Relaxed crystal structures

MgGa2SnN4 (I-42m), relaxed in r2SCAN:
{"group": "I-42m", "cell": {"a": 4.642, "c": 9.333}, "sites": [["Mg", "2a", 0, 0, 0], ["Ga", "4d", 0, 0.5, 0.25], ["Sn", "2b", 0, 0, 0.5], ["N", "8i", 0.2499, 0.2499, 0.1336]]}

Ba2GaN (Pnma), relaxed in r2SCAN:
{"group": "Pnma", "cell": {"a": 7.755, "b": 5.746, "c": 10.413}, "sites": [["Ba", "4c", 0.036, 0.25, 0.2088], ["Ba", "4c", 0.1533, 0.25, 0.573], ["Ga", "4c", 0.2213, 0.25, 0.9107], ["N", "4c", 0.3417, 0.25, 0.0691]]}

Ba2GaN (Cmcm), relaxed in r2SCAN:
{"group": "Cmcm", "cell": {"a": 3.858, "b": 21.416, "c": 5.512}, "sites": [["Ba", "4c", 0, 0.7147, 0.25], ["Ba", "4c", 0, 0.8926, 0.25], ["Ga", "4c", 0, 0.5332, 0.25], ["N", "4c", 0, 0.3049, 0.25]]}

MgGa2SnN4 (Pmn21), relaxed in r2SCAN:
{"group": "Pmn2_1", "cell": {"a": 6.593, "b": 5.728, "c": 5.328}, "sites": [["Mg", "2a", 0, 0.8265, 0], ["Sn", "2a", 0, 0.1699, 0.5032], ["Ga", "4b", 0.25, 0.338, 0.0041], ["N", "4b", 0.2484, 0.3467, 0.3701], ["N", "2a", 0, 0.8237, 0.394], ["N", "2a", 0, 0.1799, 0.8935]]}
